Relaxed structures from a DFT study of a Si dangling bond (backed by three Si) near the interface of Si2N2O on Si(001)

They can include metastable forms and reference structures, such as a clean host or a free molecule. Learned potentials proposed many of the starting structures, and made any amorphous part.

A reaction's end (H8N50O25Si161), relaxed in HSE06:
244
Lattice="11.5491 0 0 0 11.5491 0 -0.0578 0.2343 28.0609" pbc="T T T"
O 7.324 7.47 0.094
N 11.322 0.264 0.161
N 3.501 3.321 0.375
Si 9.487 4.029 0.717
Si 10.398 7.791 0.706
Si 6.54 11.515 0.684
Si 1.387 0.331 0.908
Si 9.695 0.418 0.852
Si 5.093 3.699 0.944
Si 5.868 7.626 0.853
Si 1.284 7.75 0.886
Si 2.079 4.028 1.144
H 9.627 10.772 1.845
Si 1.881 9.779 2.02
Si 5.813 1.815 2.127
Si 9.626 5.981 2.069
Si 5.969 9.639 2.087
Si 5.575 5.715 2.198
Si 9.535 2.214 2.283
Si 1.675 2.091 2.411
Si 1.911 5.993 2.357
Si 9.81 9.232 2.409
Si 7.649 5.806 3.442
Si 3.891 9.75 3.367
Si 3.804 1.911 3.495
Si 7.627 1.983 3.6
Si 11.463 5.767 3.582
Si 7.77 9.553 3.593
Si 3.809 5.922 3.692
Si 0.137 9.713 3.654
Si 11.376 2.044 3.756
Si 3.833 3.877 4.873
Si 7.673 3.934 4.902
Si -0.001 7.724 4.938
Si 7.657 7.66 4.948
Si 3.861 7.889 4.915
Si 3.828 11.581 4.882
Si 7.722 11.554 4.896
Si 11.507 0.066 5.012
Si 11.487 3.952 5.054
Si 5.768 11.595 6.241
Si 1.927 0.063 6.294
Si 1.934 3.885 6.279
Si 5.743 3.928 6.252
Si 9.548 3.928 6.337
Si 9.604 7.734 6.302
Si 1.932 7.766 6.29
Si 5.748 7.783 6.322
Si 9.583 11.583 6.341
Si 5.768 1.994 7.603
Si 1.948 5.811 7.626
Si 1.927 1.986 7.654
Si 9.583 1.988 7.666
Si 5.728 5.824 7.652
Si 9.588 5.829 7.696
Si 1.897 9.691 7.656
Si 5.762 9.718 7.664
Si 9.577 9.662 7.687
Si -0.016 1.992 8.995
Si 3.854 2.011 8.992
Si 7.659 1.998 9.014
Si 0.013 5.791 8.986
Si 3.823 5.802 9.031
Si 7.649 5.824 9.032
Si -0.019 9.683 9.022
Si 3.829 9.712 9.02
Si 7.658 9.714 9.055
Si 0.007 7.715 10.322
Si 3.827 7.75 10.332
Si -0.017 0.087 10.364
Si 3.838 0.12 10.368
Si 7.661 0.112 10.408
Si -0.003 3.89 10.4
Si 3.82 3.888 10.424
Si 7.662 3.893 10.415
Si 7.645 7.758 10.359
Si 9.616 7.724 11.634
Si 9.615 0.101 11.728
Si 1.913 0.16 11.722
Si 5.721 7.724 11.708
Si 1.919 7.754 11.693
Si 5.729 0.124 11.774
Si 1.895 3.889 11.818
Si 5.737 3.874 11.796
Si 9.614 3.887 11.764
Si 9.629 9.65 12.946
Si 1.908 9.738 12.951
Si 5.697 9.674 12.987
Si 5.747 5.814 13.112
Si 1.923 5.867 13.113
Si 9.576 5.856 13.056
Si 9.658 1.977 13.179
Si 1.888 1.99 13.264
Si 5.722 2.005 13.257
Si 7.671 9.542 14.201
Si 3.774 9.695 14.337
Si 0.003 9.825 14.277
Si 11.494 5.992 14.387
Si 7.735 1.939 14.528
Si 3.852 5.801 14.506
Si 7.677 5.779 14.464
Si 3.789 1.982 14.707
Si 11.516 2.036 14.693
Si 7.66 11.365 15.59
Si 3.775 7.804 15.719
Si 7.6 7.753 15.728
Si -0.021 7.999 15.666
Si -0.001 4.191 15.847
Si 7.817 3.894 15.897
Si 3.797 11.437 15.908
Si 11.44 11.489 15.941
Si 3.806 4.003 16.079
Si 9.555 8.228 16.907
Si 5.848 10.687 16.892
Si 1.853 7.867 17.084
Si 5.653 8.174 17.055
Si 5.895 3.668 17.223
Si 9.366 11.119 17.162
Si 9.73 4.431 17.311
Si 1.798 4.646 17.323
Si 1.831 11.102 17.26
O 9.289 1.004 18.001
N 1.688 6.305 18.026
N 1.908 9.445 17.981
N 9.104 9.593 18.046
N 6.085 2.193 18.255
H 10.054 3.36 18.274
O 5.328 7.258 18.418
O 1.499 3.498 18.477
Si 9.77 6.592 18.461
N 1.942 0.658 18.605
N 6.305 4.688 18.62
Si 6.157 0.497 18.721
N 8.264 7.164 19.09
Si 1.734 2.207 19.416
Si 5.503 5.974 19.418
Si 8.849 1.46 19.48
Si 6.641 3.258 19.5
Si 8.304 8.858 19.473
N 11.024 7.047 19.64
N 4.862 11.217 19.599
Si 3.321 0.344 19.709
Si 1.118 6.557 19.68
Si 1.663 9.455 19.686
N 7.497 0.484 19.87
H 7.908 6.686 19.911
O 6.822 9.399 19.93
N 3.374 2.052 19.963
N 8.243 3.018 19.956
N 4.11 5.132 19.991
O 0.088 9.655 20.031
N 2.11 7.91 20.337
O 10.123 1.176 20.438
N 2.534 10.626 20.609
Si 4.12 3.416 20.656
Si 10.85 8.403 20.715
Si 5.518 10.023 20.748
O 5.711 3.118 20.838
N 1.347 5.312 20.777
O 6.261 6.479 20.825
N 0.811 2.493 20.927
N 9.234 8.803 20.934
Si 3.003 5.476 21.237
N 4.731 8.603 21.43
Si 7.493 0.344 21.586
Si 10.847 2.077 21.578
Si 8.435 3.267 21.668
O 10.044 3.501 21.771
Si 1.348 3.899 21.783
Si 3.08 8.138 21.801
N 3.065 3.882 21.874
N 6.025 11.151 21.988
H 7.694 4.439 22.113
Si 5.905 7.46 22.101
O -0.035 8.188 22.183
Si 2.425 10.78 22.284
N 8.709 10.983 22.336
N 8.044 1.775 22.477
N 3.071 6.588 22.505
Si 8.684 9.3 22.475
N 7.17 8.48 22.735
O 3.614 11.723 22.745
O 1.085 11.449 22.83
N 2.582 9.257 22.986
Si 5.135 0.336 23.226
N 10.755 1.432 23.2
Si 9.146 0.725 23.39
N 5.16 2.047 23.394
H 6.032 2.554 23.407
N 0.797 4.255 23.421
N 5.384 6.411 23.471
H 6.798 8.8 23.628
Si 11.088 8.072 23.742
Si 0.819 1.11 23.874
O 7.947 6.054 23.862
N 10.525 6.497 23.939
N 9.729 9.132 23.91
N 2.192 2.155 23.962
Si 3.778 5.99 23.988
Si 3.857 2.625 24.302
N 3.485 4.335 24.447
Si 11.308 5.094 24.403
Si 6.531 6.012 24.621
Si 2.172 9.353 24.641
Si 1.877 3.714 24.69
Si 9.205 5.947 24.827
N 0.865 8.206 24.838
N 5.423 11.373 24.822
H 1.726 10.684 24.925
N 8.55 11.594 24.903
N 9.87 4.358 25.023
H 5.219 10.434 25.135
O 6.532 4.525 25.263
Si 9.224 10.05 25.279
O 0.565 0.742 25.436
N 3.205 6.816 25.392
N 0.72 5.49 25.825
O 6.468 7.181 25.753
O 3.414 9.321 25.755
Si 1.509 6.977 25.86
N 4.118 2.087 25.97
Si 5.422 1.004 26.063
N 6.866 1.992 26.121
O 8.106 9.227 26.132
O 8.925 6.702 26.236
Si 8.252 1.012 26.342
O 10.442 10.507 26.261
N 9.795 1.76 26.373
N 1.628 3.226 26.351
Si 10.987 0.487 26.524
Si 9.762 3.465 26.466
Si 6.875 3.654 26.607
Si 7.731 7.737 26.617
Si 3.521 7.959 26.654
Si 2.938 2.428 27.156
Si 0.806 4.423 27.257
N 8.369 3.914 27.373
N 1.968 7.65 27.386
O 5.468 11.697 27.459
O 5.786 4.221 27.611
N 10.783 4.042 27.703
O 4.689 8.026 27.729
O 2.408 1.006 27.802
N 8.141 0.353 27.997
